Relaxed point defects in MgBi4O9 (P2/c)

Each is one defect in a periodic cell, named by the atoms that it adds and removes. Nearby atoms may have rearranged, and its site needn't be the most stable one. Unless it was free, the lattice is the bulk crystal's, which may come from another functional.

Mg in place of one O atom (Bi16Mg5O35, charge +3, atomic moments summing to 0.9 μB), loosely relaxed in r2SCAN:
56
Lattice="8.2559 -5.659 0.0698 -8.2559 -5.659 -0.0698 -0.9892 -5.659 -8.5311" pbc="T T T"
O -6.521 -10.892 -8.566
O 4.91 -11.394 -8.42
Bi 0.288 -9.632 -8.001
Bi 0.15 -15.195 -7.823
O -3.404 -14.02 -7.674
O -3.408 -8.349 -7.659
O -0.462 -7.436 -7.732
O -0.683 -13.165 -7.579
Bi -5.025 -12.586 -7.243
Bi 3.233 -12.454 -7.128
O -1.036 -10.582 -6.739
O -6.677 -8.604 -6.587
O -1.031 -4.936 -6.487
O 1.273 -8.678 -6.372
Mg -2.789 -9.77 -6.345
Mg 5.443 -9.756 -6.23
O -4.565 -10.621 -6.107
O 3.645 -10.523 -5.974
Bi -0.59 -12.488 -5.504
Bi -0.468 -6.944 -5.464
O 3.315 -7.515 -5.068
O -2.048 -8.492 -4.971
O -5.038 -7.436 -4.997
Bi -5.868 -9.575 -4.888
O 6.15 -8.462 -4.856
Bi 2.358 -9.422 -4.761
O -2.234 -11.43 -4.4
O 1.048 -10.978 -4.304
O -2.185 -5.844 -4.207
O 1.134 -5.447 -4.114
O -7.346 -8.461 -3.844
Bi -3.378 -7.444 -3.688
O 0.879 -8.365 -3.621
Bi 4.845 -7.354 -3.626
Mg -6.433 -6.808 -3.449
O -4.459 -9.321 -3.332
O 3.677 -9.203 -3.139
Bi -0.627 -4.272 -3.062
Bi -0.591 -9.939 -3.008
Mg 1.63 -6.773 -2.666
O -4.77 -6.35 -2.375
O 3.557 -6.378 -2.318
O -2.321 -8.255 -2.071
O 6.005 -8.158 -2.052
O 0.303 -11.985 -1.811
O -0.047 -6.177 -1.824
Bi -3.901 -4.55 -1.317
Bi 4.195 -4.458 -1.191
O -0.047 -9.121 -1.057
O -0.164 -3.573 -0.968
Mg -6.384 -6.803 -0.774
O 2.717 -2.876 -0.586
Bi -1.154 -7.338 -0.53
Bi -1.155 -1.682 -0.511
O -2.517 -5.806 -0.049
O 2.575 -5.513 0.015

Bi in place of one Mg atom (Bi17Mg3O36, charge +1), loosely relaxed in r2SCAN:
56
Lattice="8.2559 -5.659 0.0698 -8.2559 -5.659 -0.0698 -0.9892 -5.659 -8.5311" pbc="T T T"
O -3.473 -11.517 -8.159
Bi 0.318 -15.241 -8.105
O -3.853 -14.175 -8.091
O 4.842 -11.546 -8.066
Bi 0.294 -9.589 -8.07
O -3.608 -8.596 -7.807
O -0.742 -7.739 -7.52
O -1.039 -13.571 -7.386
Bi 3.019 -12.758 -7.303
Bi -5.256 -12.591 -7.327
O -0.906 -10.717 -6.837
O -0.678 -5.128 -6.764
O -6.896 -8.791 -6.505
Mg -2.805 -10.058 -6.416
Bi 5.45 -9.949 -6.346
O 1.286 -8.791 -6.327
O 3.323 -10.787 -5.996
O -4.704 -10.718 -5.993
Bi -0.354 -12.591 -5.505
Bi -0.376 -7.099 -5.457
O 3.683 -7.913 -5.377
O -4.87 -7.739 -5.309
O -2.004 -8.596 -5.025
Bi -5.905 -9.59 -4.761
O -2.139 -11.518 -4.674
Bi 2.326 -9.581 -4.655
O 6.498 -8.516 -4.67
O -2.198 -5.885 -4.694
Bi -3.368 -7.429 -3.865
O 1.186 -5.468 -3.867
O 1.186 -11.119 -3.799
Bi 4.934 -7.368 -3.742
O -7.253 -8.411 -3.596
O 0.999 -8.401 -3.494
O -4.405 -9.265 -3.319
O 3.898 -9.286 -3.288
Bi -0.593 -10.016 -2.977
Bi -0.556 -4.3 -3.023
O -4.516 -6.311 -2.573
O 3.683 -6.291 -2.546
O -2.244 -8.154 -2.224
Mg -6.439 -6.922 -2.185
Mg 1.817 -6.914 -2.116
O 5.878 -8.153 -2.007
O -0.107 -11.969 -1.728
O -0.05 -6.29 -1.685
Bi -4.03 -4.358 -1.324
Bi 4.191 -4.3 -1.209
O -0.217 -3.606 -0.982
O -0.264 -9.286 -0.942
O 2.634 -8.401 -0.736
O 2.631 -2.753 -0.706
Bi -1.302 -7.367 -0.49
O -5.808 -5.46 -0.5
O 2.449 -5.468 -0.362
Bi -1.253 -1.771 -0.435

Bi in place of one Mg atom (Bi17Mg3O36, charge +3), loosely relaxed in r2SCAN:
56
Lattice="8.2559 -5.659 0.0698 -8.2559 -5.659 -0.0698 -0.9892 -5.659 -8.5311" pbc="T T T"
Bi 0.354 -15.171 -8.151
O -3.427 -11.553 -8.167
Bi 0.296 -9.581 -8.054
O 4.909 -11.529 -7.947
O -3.632 -8.586 -7.891
O -3.565 -14.247 -7.767
O -0.74 -13.352 -7.564
O -0.758 -7.733 -7.509
Bi 3 -12.811 -7.331
Bi -5.22 -12.545 -7.291
O -0.818 -4.999 -6.821
O -0.893 -10.67 -6.747
O -6.873 -8.774 -6.521
Mg -2.805 -10.03 -6.417
Bi 5.45 -10.091 -6.348
O 1.262 -8.772 -6.314
O -4.717 -10.672 -6.086
O 3.462 -10.657 -5.944
Bi -0.391 -12.544 -5.543
Bi -0.355 -7.152 -5.433
O -4.854 -7.733 -5.325
O 3.385 -7.695 -5.201
O 6.209 -8.589 -4.999
O -1.979 -8.585 -4.942
Bi -5.905 -9.581 -4.78
O -2.267 -5.871 -4.819
O -2.183 -11.552 -4.667
Bi 2.287 -9.513 -4.614
O 1.127 -11.104 -3.924
O 1.203 -5.476 -3.908
Bi -3.4 -7.422 -3.838
Bi 4.86 -7.356 -3.738
O -7.251 -8.429 -3.59
O 0.909 -8.385 -3.478
O -4.39 -9.288 -3.336
O 3.882 -9.272 -3.273
Bi -0.637 -10.03 -2.985
Bi -0.52 -4.332 -3.009
O -4.57 -6.277 -2.598
O 3.697 -6.263 -2.456
Mg -6.439 -6.986 -2.187
O -2.34 -8.131 -2.118
O 5.971 -8.132 -2.115
Mg 1.816 -6.902 -2.117
O -0.064 -6.262 -1.78
O -0.054 -11.937 -1.707
Bi -3.987 -4.371 -1.32
Bi 4.154 -4.334 -1.225
O -0.249 -9.272 -0.962
O -0.231 -3.628 -0.967
O 2.724 -8.385 -0.755
O 2.629 -2.77 -0.713
Bi -1.225 -7.356 -0.496
Bi -1.224 -1.761 -0.465
O -5.751 -5.445 -0.38
O 2.432 -5.476 -0.325

Bi in place of one Mg atom (Bi17Mg3O36, charge +2, atomic moments summing to 0.9 μB), loosely relaxed in r2SCAN:
56
Lattice="8.2559 -5.659 0.0698 -8.2559 -5.659 -0.0698 -0.9892 -5.659 -8.5311" pbc="T T T"
O -3.441 -11.508 -8.179
Bi 0.349 -15.189 -8.134
Bi 0.284 -9.58 -8.059
O 4.857 -11.545 -8.043
O -3.661 -14.175 -7.862
O -3.641 -8.597 -7.88
O -0.783 -13.382 -7.533
O -0.788 -7.75 -7.503
Bi 2.999 -12.795 -7.328
Bi -5.227 -12.542 -7.309
O -0.908 -10.682 -6.78
O -0.735 -5.058 -6.797
O -6.874 -8.779 -6.51
Mg -2.806 -10.024 -6.418
Bi 5.45 -10.059 -6.347
O 1.263 -8.778 -6.325
O -4.702 -10.683 -6.054
O 3.379 -10.717 -5.967
Bi -0.384 -12.542 -5.526
Bi -0.356 -7.137 -5.435
O -4.824 -7.751 -5.33
O 3.428 -7.723 -5.232
O -1.97 -8.597 -4.954
O 6.306 -8.516 -4.903
Bi -5.896 -9.581 -4.775
O -2.171 -11.508 -4.657
O -2.214 -5.887 -4.723
Bi 2.295 -9.529 -4.63
O 1.127 -11.095 -3.889
O 1.212 -5.472 -3.887
Bi -3.377 -7.428 -3.835
Bi 4.883 -7.344 -3.748
O -7.239 -8.42 -3.592
O 0.933 -8.388 -3.478
O -4.389 -9.288 -3.327
O 3.896 -9.276 -3.295
Bi -0.628 -10.021 -2.973
Bi -0.528 -4.324 -3.022
O -4.567 -6.291 -2.603
O 3.707 -6.272 -2.459
Mg -6.44 -6.984 -2.187
O -2.324 -8.139 -2.13
O 5.956 -8.138 -2.103
Mg 1.817 -6.895 -2.117
O -0.073 -6.272 -1.775
O -0.057 -11.95 -1.702
Bi -3.994 -4.363 -1.332
Bi 4.163 -4.324 -1.212
O -0.233 -3.628 -0.977
O -0.262 -9.276 -0.939
O 2.7 -8.388 -0.756
O 2.617 -2.76 -0.713
Bi -1.249 -7.344 -0.486
Bi -1.246 -1.768 -0.468
O -5.75 -5.437 -0.415
O 2.423 -5.471 -0.345

Bi in place of one O atom (Bi17Mg4O35, charge +1), loosely relaxed in r2SCAN:
56
Lattice="8.2559 -5.659 0.0698 -8.2559 -5.659 -0.0698 -0.9892 -5.659 -8.5311" pbc="T T T"
O -3.334 -11.507 -8.136
O 4.426 -11.364 -8.068
Bi 0.314 -9.614 -7.98
Bi 0.2 -15.287 -7.9
O -3.714 -8.423 -7.823
O -3.632 -14.16 -7.736
O -0.19 -7.513 -7.688
O -0.728 -13.371 -7.623
Bi -5.038 -12.605 -7.152
Bi 2.844 -12.539 -7.211
O -1.256 -5.23 -6.751
O -0.969 -10.652 -6.733
Mg -2.844 -9.906 -6.536
O 1.637 -8.89 -6.477
Mg 5.296 -9.964 -6.419
O -4.715 -10.593 -6.163
O -7.216 -8.953 -6.119
Bi -0.621 -12.605 -5.609
O 3.724 -10.796 -5.594
Bi -0.509 -6.827 -5.487
O -2.144 -8.336 -5.348
O 6.081 -8.506 -5.055
O -5.15 -7.673 -5.12
O 3.307 -7.53 -5.052
Bi -5.888 -9.734 -4.688
O -2.235 -11.465 -4.558
O 0.979 -10.966 -4.581
Bi 2.466 -9.51 -4.646
O -2.026 -5.908 -4.105
Bi -3.421 -7.412 -3.891
Mg -6.52 -6.85 -3.785
O 1.216 -5.614 -3.802
Bi 4.929 -7.386 -3.699
O -4.211 -9.395 -3.453
O -7.153 -8.623 -3.4
O 1.15 -8.561 -3.266
O 3.913 -9.184 -3.123
Bi -0.475 -9.979 -3.017
O -4.896 -6.326 -2.789
Bi -0.476 -4.436 -2.794
O 3.755 -6.282 -2.417
O 0.511 -11.82 -2.118
O -2.45 -8.085 -2.134
O 5.97 -8.115 -1.984
Mg 1.922 -6.997 -1.977
O 0.03 -6.34 -1.651
Bi 4.325 -4.435 -1.229
Bi -3.701 -3.867 -1.061
Bi -6.043 -6.528 -0.967
O -0.475 -9.37 -0.908
O -0.292 -3.63 -0.75
O 2.695 -2.922 -0.796
O 2.885 -8.29 -0.517
Bi -1.286 -7.424 -0.505
O 2.495 -5.464 -0.286
Bi -1.198 -1.442 -0.308

Bi in place of one O atom (Bi17Mg4O35, charge +3), loosely relaxed in r2SCAN:
56
Lattice="8.2559 -5.659 0.0698 -8.2559 -5.659 -0.0698 -0.9892 -5.659 -8.5311" pbc="T T T"
O 4.796 -11.543 -8.308
O -3.315 -11.516 -8.158
Bi 0.263 -9.733 -7.963
Bi 0.249 -15.248 -7.861
O -3.591 -8.575 -7.787
O -0.495 -7.509 -7.69
O -3.493 -14.191 -7.638
O -0.671 -13.334 -7.542
Bi 2.975 -12.687 -7.225
Bi -4.957 -12.641 -7.209
O -0.974 -10.695 -6.674
O -1.009 -4.995 -6.458
O 1.353 -8.764 -6.435
Mg -2.822 -10.006 -6.314
O -6.9 -8.664 -6.309
O -4.748 -10.616 -6.185
Mg 5.424 -9.974 -6.124
O 3.57 -10.645 -5.858
Bi -0.605 -12.633 -5.501
Bi -0.457 -6.873 -5.443
O -5.044 -7.623 -5.074
O 3.274 -7.534 -5.098
O -2.033 -8.553 -4.996
O 6.135 -8.533 -4.846
Bi -5.91 -9.709 -4.746
Bi 2.353 -9.474 -4.714
O -2.337 -11.469 -4.646
O 0.962 -10.979 -4.299
O -2.197 -5.878 -4.335
O 1.109 -5.582 -3.972
Bi -3.403 -7.462 -3.764
Bi 4.837 -7.361 -3.706
Mg -6.439 -6.897 -3.743
O -7.287 -8.607 -3.57
O 0.999 -8.428 -3.44
O -4.347 -9.407 -3.346
O 3.809 -9.19 -3.157
Bi -0.648 -9.83 -3.067
Bi -0.554 -4.471 -2.92
O -4.918 -6.402 -2.607
O 3.665 -6.292 -2.403
O -2.377 -8.157 -2.068
O 5.891 -8.156 -1.968
Mg 1.864 -7.101 -1.961
O 0.161 -12.103 -1.816
O 0.026 -6.301 -1.673
Bi 4.256 -4.501 -1.201
Bi -3.764 -4.002 -1.15
O -0.222 -9.221 -1
Bi -6.206 -6.601 -0.859
O -0.298 -3.68 -0.823
O 2.558 -2.995 -0.744
O 2.941 -8.334 -0.532
Bi -1.203 -7.421 -0.438
Bi -1.205 -1.74 -0.415
O 2.51 -5.563 -0.169

Bi in place of one O atom (Bi17Mg4O35, charge +5), relaxed in r2SCAN:
56
Lattice="8.2559 -5.659 0.0698 -8.2559 -5.659 -0.0698 -0.9892 -5.659 -8.5311" pbc="T T T"
O 4.803 -11.534 -8.375
O -3.401 -11.39 -8.327
Bi 0.225 -9.751 -7.982
Bi 0.166 -14.938 -7.906
O -3.46 -14.033 -7.568
O -0.63 -13.064 -7.588
O -3.548 -8.464 -7.614
O -0.591 -7.556 -7.647
Bi 3.134 -12.552 -7.133
Bi -4.892 -12.482 -7.113
O -6.34 -9.312 -6.83
O -0.855 -4.879 -6.655
O -0.997 -10.603 -6.573
O 1.292 -8.78 -6.418
Mg -2.756 -9.793 -6.296
Mg 5.493 -9.9 -6.195
O 3.638 -10.657 -5.964
O -4.318 -10.847 -5.721
Bi -0.559 -12.522 -5.421
Bi -0.362 -7.032 -5.36
O 3.273 -7.622 -5.061
O -5.084 -7.585 -5.046
O 6.158 -8.458 -4.895
Bi -5.846 -9.765 -4.8
Bi 2.351 -9.537 -4.766
O -1.983 -8.549 -4.831
O -2.154 -5.873 -4.373
O -2.056 -11.505 -4.193
O 1.014 -11.027 -4.182
O -7.415 -8.596 -3.996
O 1.171 -5.588 -3.917
Bi -3.429 -7.395 -3.691
Bi 4.849 -7.38 -3.683
O 0.913 -8.379 -3.624
Mg -6.484 -6.978 -3.481
O -4.496 -9.28 -3.256
O 3.861 -9.321 -3.261
Bi -0.681 -9.825 -3.05
Bi -0.598 -4.452 -3.014
O -4.905 -6.348 -2.423
O 3.657 -6.341 -2.381
Mg 1.745 -7.013 -2.237
O -2.415 -8.196 -2.038
O 5.791 -8.277 -1.939
O -8.034 -6.597 -1.871
O -0.098 -6.348 -1.82
Bi -3.973 -4.122 -1.269
Bi 4.195 -4.486 -1.197
O -0.329 -9.283 -0.869
O 2.458 -8.613 -0.882
O -0.305 -3.728 -0.878
O 2.505 -2.9 -0.696
Bi -6.332 -6.572 -0.592
Bi -1.272 -7.333 -0.462
Bi -1.27 -1.833 -0.446
O 2.468 -5.545 -0.212

Bi in place of one O atom (Bi17Mg4O35, charge +4, atomic moments summing to 0.9 μB), loosely relaxed in r2SCAN:
56
Lattice="8.2559 -5.659 0.0698 -8.2559 -5.659 -0.0698 -0.9892 -5.659 -8.5311" pbc="T T T"
O 4.818 -11.526 -8.267
O -3.343 -11.494 -8.182
Bi 0.245 -9.737 -7.975
Bi 0.248 -15.128 -7.872
O -3.628 -8.56 -7.775
O -3.48 -14.176 -7.652
O -0.511 -7.531 -7.686
O -0.684 -13.262 -7.535
Bi -4.963 -12.647 -7.212
Bi 3.031 -12.602 -7.157
O -0.976 -10.673 -6.645
O -0.942 -4.983 -6.533
O 1.347 -8.777 -6.434
Mg -2.824 -9.996 -6.312
O -6.854 -8.678 -6.334
O -4.727 -10.642 -6.165
Mg 5.45 -9.96 -6.179
O 3.593 -10.65 -5.88
Bi -0.603 -12.599 -5.475
Bi -0.404 -6.936 -5.427
O -5.02 -7.611 -5.067
O 3.282 -7.556 -5.102
O -2.002 -8.562 -4.966
O 6.145 -8.536 -4.857
Bi -5.898 -9.733 -4.744
Bi 2.354 -9.486 -4.721
O -2.321 -11.471 -4.6
O -2.151 -5.89 -4.36
O 0.984 -10.993 -4.264
O 1.119 -5.599 -3.957
Bi -3.381 -7.455 -3.747
Bi 4.839 -7.383 -3.701
Mg -6.406 -6.913 -3.714
O -7.269 -8.618 -3.59
O 0.949 -8.407 -3.51
O -4.335 -9.406 -3.349
O 3.794 -9.212 -3.158
Bi -0.656 -9.844 -3.065
Bi -0.56 -4.461 -2.943
O -4.901 -6.411 -2.555
O 3.667 -6.327 -2.379
O -2.351 -8.18 -2.07
Mg 1.817 -7.086 -2.049
O 5.859 -8.179 -1.95
O 0.142 -12.132 -1.806
O -0.003 -6.295 -1.7
Bi 4.235 -4.5 -1.206
Bi -3.795 -4.024 -1.139
O -0.188 -9.213 -0.985
Bi -6.251 -6.579 -0.816
O -0.326 -3.695 -0.825
O 2.544 -2.96 -0.733
O 2.78 -8.42 -0.582
Bi -1.214 -7.392 -0.446
Bi -1.227 -1.758 -0.407
O 2.498 -5.555 -0.185

O in place of one Mg atom (Bi16Mg3O37, charge +2), loosely relaxed in r2SCAN:
56
Lattice="8.2559 -5.659 0.0698 -8.2559 -5.659 -0.0698 -0.9892 -5.659 -8.5311" pbc="T T T"
Bi 0.344 -15.059 -8.189
O -3.933 -14.119 -8.156
O -3.464 -11.489 -8.162
Bi 0.288 -9.553 -8.117
O -3.577 -8.53 -7.784
O -0.674 -7.551 -7.564
O -0.884 -13.425 -7.498
Bi 3.098 -12.746 -7.42
Bi -5.281 -12.577 -7.353
O -0.848 -10.622 -6.804
O 6.025 -10.905 -6.603
Mg -2.772 -10.079 -6.424
O 1.509 -8.889 -6.448
O -7.256 -9.075 -6.321
O 5.116 -10.115 -6.204
O -4.715 -10.629 -6.073
O 3.984 -10.837 -5.805
Bi -0.301 -12.62 -5.502
O 3.562 -7.75 -5.291
O -4.9 -7.687 -5.307
Bi -0.332 -7.167 -5.305
O -1.949 -8.582 -5.046
O -2.102 -11.489 -4.715
Bi -5.855 -9.605 -4.726
Bi 2.398 -9.452 -4.647
O 6.588 -8.47 -4.613
O -1.882 -5.968 -4.228
O 1.293 -11.054 -3.947
Bi -3.346 -7.431 -3.85
Bi 4.999 -7.364 -3.755
O 1.219 -5.467 -3.814
O -7.185 -8.391 -3.619
O 0.906 -8.321 -3.617
O -4.324 -9.272 -3.336
O 3.881 -9.251 -3.23
Bi -0.583 -4.277 -3.081
Bi -0.613 -10.053 -3.044
O 3.772 -6.257 -2.574
O -4.474 -6.33 -2.503
O -2.193 -8.282 -2.247
Mg -6.41 -6.966 -2.225
Mg 1.851 -6.715 -2.117
O 5.853 -8.252 -1.986
O -0.093 -12.012 -1.879
O -0.08 -6.297 -1.665
Bi -3.934 -4.376 -1.3
Bi 4.255 -4.26 -1.165
O -0.251 -9.336 -0.973
O -0.256 -3.606 -0.975
O 2.608 -2.701 -0.719
O 2.795 -8.276 -0.635
Bi -1.335 -7.384 -0.498
Bi -1.212 -1.752 -0.492
O -5.853 -5.367 -0.42
O 2.47 -5.426 -0.385
O 5.603 -5.908 -0.002

O in place of one Mg atom (Bi16Mg3O37, charge -2, atomic moments summing to 1.8 μB), loosely relaxed in r2SCAN:
56
Lattice="8.2559 -5.659 0.0698 -8.2559 -5.659 -0.0698 -0.9892 -5.659 -8.5311" pbc="T T T"
O -3.937 -14.118 -8.28
O -3.461 -11.501 -8.117
Bi 0.212 -9.536 -8.13
Bi 0.27 -15.435 -7.978
O -3.629 -8.515 -7.728
O -0.631 -7.579 -7.559
O -1.068 -13.483 -7.423
Bi 2.91 -12.789 -7.414
Bi -5.284 -12.637 -7.39
O -1.898 -5.441 -6.873
O -0.966 -10.607 -6.838
O 1.483 -8.926 -6.533
Mg -2.89 -10.082 -6.418
O -7.037 -8.538 -6.369
O 5.414 -10.254 -6.349
O -4.869 -10.532 -6.139
O 4.345 -10.971 -5.853
Bi -0.491 -12.545 -5.574
O 3.579 -7.823 -5.34
Bi -0.252 -7.164 -5.292
O -4.908 -7.54 -5.219
O -1.983 -8.596 -5.118
O -2.357 -11.473 -4.8
Bi -5.942 -9.413 -4.78
Bi 2.486 -9.701 -4.726
O 6.509 -8.437 -4.585
O 0.879 -5.234 -4.372
O -1.754 -6.061 -4.13
Bi -3.271 -7.468 -3.879
O 0.934 -8.406 -3.734
Bi 4.831 -7.317 -3.73
O 1.299 -11.132 -3.585
O -4.3 -9.337 -3.444
O -7.184 -8.374 -3.414
O 3.737 -9.122 -3.094
Bi -0.658 -4.176 -3.106
Bi -0.491 -10.042 -2.885
O -4.35 -6.338 -2.564
O 3.428 -6.298 -2.593
O -2.109 -8.296 -2.257
O 5.964 -7.982 -2.057
Mg -6.331 -6.833 -2.114
Mg 1.753 -7.325 -1.922
O 0.023 -6.214 -1.64
O 0.027 -11.775 -1.441
Bi -3.873 -4.384 -1.268
O 0.269 -8.92 -1.2
Bi 4.134 -4.338 -1.229
O -0.408 -3.575 -0.901
O 2.538 -2.754 -0.798
Bi -1.281 -7.346 -0.519
O -5.56 -5.495 -0.547
O 2.859 -8.441 -0.444
Bi -1.274 -1.67 -0.363
O 5.419 -5.969 -0.16
O 2.44 -5.457 -0.208

O in place of one Mg atom (Bi16Mg3O37, charge -4), loosely relaxed in r2SCAN:
56
Lattice="8.2559 -5.659 0.0698 -8.2559 -5.659 -0.0698 -0.9892 -5.659 -8.5311" pbc="T T T"
O -3.841 -14.107 -8.222
Bi 0.133 -15.483 -8.07
O -3.399 -11.461 -8.062
Bi 0.305 -9.528 -8.132
O -3.643 -8.486 -7.657
O -0.484 -7.617 -7.586
O -1.039 -13.476 -7.451
Bi 2.874 -12.746 -7.405
Bi -5.2 -12.666 -7.301
O -1.799 -5.781 -6.96
O -0.855 -10.61 -6.806
O 1.661 -8.992 -6.63
O 5.448 -10.576 -6.35
Mg -2.808 -10.096 -6.416
O -7.261 -8.975 -6.216
O -4.762 -10.61 -6.03
O 4.443 -11.441 -5.805
Bi -0.415 -12.658 -5.537
Bi -0.233 -7.089 -5.353
O 3.683 -7.819 -5.316
O -1.972 -8.488 -5.174
O -5.128 -7.613 -5.243
O -2.218 -11.46 -4.775
Bi 2.515 -9.824 -4.695
Bi -5.92 -9.526 -4.706
O 6.486 -8.445 -4.545
Bi -3.346 -7.269 -4.053
O -1.646 -6.021 -4.085
O 0.832 -8.442 -3.859
O 1.105 -5.407 -3.937
O 1.029 -11.151 -3.652
Bi 4.89 -7.277 -3.7
O -4.221 -9.212 -3.477
O -7.196 -8.391 -3.394
Bi -0.615 -9.972 -2.981
Bi -0.584 -4.219 -2.965
O 3.449 -8.835 -2.93
O -4.546 -6.055 -2.88
O 3.527 -6.138 -2.642
O -2.322 -7.982 -2.241
Mg -6.437 -6.779 -2.186
Mg 1.814 -7.284 -2.106
O 5.963 -7.973 -1.995
O 0.099 -6.136 -1.596
O -0.07 -11.71 -1.414
O 0.2 -8.828 -1.307
Bi -3.999 -4.31 -1.315
Bi 4.211 -4.225 -1.271
O 2.572 -2.731 -0.909
O -0.404 -3.55 -0.827
O -5.644 -5.488 -0.646
Bi -1.259 -7.277 -0.535
O 2.805 -8.439 -0.377
O 2.516 -5.414 -0.31
Bi -1.277 -1.606 -0.246
O 5.276 -6.022 -0.149

O in place of one Mg atom (Bi16Mg3O37, charge +1, atomic moments summing to 0.9 μB), loosely relaxed in r2SCAN:
56
Lattice="8.2559 -5.659 0.0698 -8.2559 -5.659 -0.0698 -0.9892 -5.659 -8.5311" pbc="T T T"
Bi 0.312 -15.072 -8.17
O -3.938 -14.084 -8.173
O -3.448 -11.461 -8.15
Bi 0.288 -9.54 -8.126
O -3.599 -8.533 -7.771
O -0.676 -7.548 -7.568
O -0.898 -13.417 -7.496
Bi 3.081 -12.714 -7.413
Bi -5.272 -12.563 -7.343
O -0.836 -10.605 -6.794
O 6.093 -10.854 -6.601
O 1.543 -8.901 -6.478
Mg -2.772 -10.067 -6.433
O -7.314 -9.145 -6.287
O 5.148 -10.088 -6.191
O -4.71 -10.619 -6.065
O 3.973 -10.874 -5.79
Bi -0.298 -12.609 -5.504
O 3.579 -7.752 -5.297
O -4.925 -7.677 -5.291
Bi -0.328 -7.155 -5.297
O -1.951 -8.576 -5.062
O -2.097 -11.478 -4.719
Bi -5.849 -9.6 -4.713
Bi 2.45 -9.509 -4.697
O 6.61 -8.444 -4.595
O -1.841 -6.008 -4.157
O 1.302 -11.065 -3.94
Bi -3.348 -7.421 -3.858
Bi 5.006 -7.365 -3.754
O 1.239 -5.471 -3.799
O 0.926 -8.352 -3.665
O -7.167 -8.385 -3.603
O -4.287 -9.285 -3.361
O 3.868 -9.243 -3.224
Bi -0.6 -10.041 -3.057
Bi -0.577 -4.275 -3.076
O 3.775 -6.264 -2.58
O -4.47 -6.33 -2.492
O -2.18 -8.275 -2.26
Mg -6.418 -6.95 -2.221
Mg 1.865 -6.726 -2.11
O 5.848 -8.278 -1.989
O -0.117 -12.022 -1.886
O -0.064 -6.303 -1.663
Bi -3.96 -4.358 -1.291
Bi 4.262 -4.243 -1.168
O -0.265 -9.338 -0.974
O -0.289 -3.624 -0.951
O 2.579 -2.686 -0.739
O 2.753 -8.284 -0.634
Bi -1.344 -7.368 -0.506
Bi -1.233 -1.758 -0.484
O -5.883 -5.369 -0.429
O 2.466 -5.422 -0.388
O 5.536 -5.973 -0.077

O in place of one Mg atom (Bi16Mg3O37, charge -1, atomic moments summing to 0.9 μB), loosely relaxed in r2SCAN:
56
Lattice="8.2559 -5.659 0.0698 -8.2559 -5.659 -0.0698 -0.9892 -5.659 -8.5311" pbc="T T T"
O -3.965 -14.124 -8.295
O -3.52 -11.516 -8.176
Bi 0.208 -9.563 -8.119
Bi 0.29 -15.419 -7.959
O -3.598 -8.543 -7.791
Bi -5.332 -12.617 -7.457
O -0.648 -7.532 -7.54
O -1.068 -13.483 -7.424
Bi 2.967 -12.817 -7.408
O -1.034 -10.634 -6.917
O 6.027 -10.886 -6.583
Mg -2.912 -10.068 -6.429
O 1.395 -9.046 -6.387
O 1.256 -14.153 -6.322
O -4.885 -10.542 -6.178
O 5.134 -10.055 -6.188
O 3.895 -10.806 -5.839
Bi -0.467 -12.505 -5.613
O 3.549 -7.786 -5.33
O -4.796 -7.621 -5.28
Bi -0.236 -7.19 -5.273
O -1.937 -8.642 -5.089
O -2.355 -11.465 -4.827
Bi -5.928 -9.421 -4.799
Bi 2.502 -9.539 -4.677
O 6.573 -8.407 -4.597
O 0.866 -5.224 -4.423
O -1.779 -6.072 -4.177
O 1.457 -11.064 -3.764
Bi -3.243 -7.528 -3.85
Bi 4.886 -7.319 -3.746
O 1.02 -8.332 -3.638
O -4.316 -9.373 -3.42
O -7.137 -8.37 -3.428
O 3.93 -9.255 -3.206
Bi -0.65 -4.179 -3.146
Bi -0.43 -10.042 -2.904
O 3.492 -6.355 -2.564
O -4.298 -6.441 -2.482
O -2.069 -8.403 -2.265
O 5.963 -8.018 -2.061
Mg -6.281 -6.88 -2.11
Mg 1.769 -7.205 -1.802
O -0.04 -6.236 -1.653
O 0.083 -11.82 -1.555
O 0.234 -8.966 -1.16
Bi -3.845 -4.399 -1.245
Bi 4.156 -4.374 -1.213
O -0.338 -3.556 -0.948
O 2.572 -2.753 -0.686
O 2.837 -8.478 -0.464
Bi -1.303 -7.388 -0.52
O -5.547 -5.516 -0.525
Bi -1.228 -1.686 -0.428
O 2.388 -5.497 -0.269
O 5.544 -5.921 -0.139

O in place of one Mg atom (Bi16Mg3O37, charge -3, atomic moments summing to 0.9 μB), loosely relaxed in r2SCAN:
56
Lattice="8.2559 -5.659 0.0698 -8.2559 -5.659 -0.0698 -0.9892 -5.659 -8.5311" pbc="T T T"
O -3.849 -14.115 -8.218
O -3.354 -11.473 -8.092
Bi 0.276 -9.47 -8.092
Bi 0.217 -15.465 -8.02
O -3.638 -8.551 -7.706
O -0.66 -7.575 -7.586
O -0.999 -13.482 -7.429
Bi 2.87 -12.816 -7.433
Bi -5.184 -12.619 -7.324
O -1.806 -5.461 -6.902
O -0.858 -10.588 -6.783
O 1.451 -8.726 -6.516
Mg -2.808 -10.098 -6.417
O 5.451 -10.336 -6.349
O -7.06 -8.716 -6.321
O -4.758 -10.586 -6.056
O 4.451 -11.115 -5.866
Bi -0.43 -12.614 -5.513
O 3.641 -7.823 -5.334
Bi -0.226 -7.16 -5.33
O -4.95 -7.573 -5.247
O -1.975 -8.554 -5.128
O -2.262 -11.471 -4.746
Bi 2.431 -9.806 -4.741
Bi -5.889 -9.469 -4.745
O 6.493 -8.453 -4.547
O 1.027 -5.337 -4.198
O -1.728 -6.025 -4.111
Bi -3.294 -7.379 -3.946
O 0.811 -8.452 -3.797
Bi 4.838 -7.303 -3.718
O 1.04 -11.16 -3.63
O -4.25 -9.269 -3.429
O -7.177 -8.391 -3.433
O 3.433 -8.931 -2.992
Bi -0.574 -4.256 -3.04
Bi -0.632 -10.055 -2.915
O -4.521 -6.146 -2.842
O 3.475 -6.218 -2.585
O -2.249 -8.073 -2.207
Mg -6.437 -6.8 -2.185
Mg 1.816 -7.461 -2.113
O 5.886 -8.066 -2.028
O 0.154 -6.219 -1.651
O -0.095 -11.801 -1.454
Bi -3.985 -4.394 -1.383
O 0.206 -8.93 -1.239
Bi 4.203 -4.259 -1.196
O -0.375 -3.607 -0.876
O 2.554 -2.731 -0.87
O -5.657 -5.5 -0.667
Bi -1.206 -7.305 -0.516
O 2.825 -8.45 -0.435
Bi -1.327 -1.717 -0.354
O 5.36 -6.023 -0.126
O 2.598 -5.342 -0.046
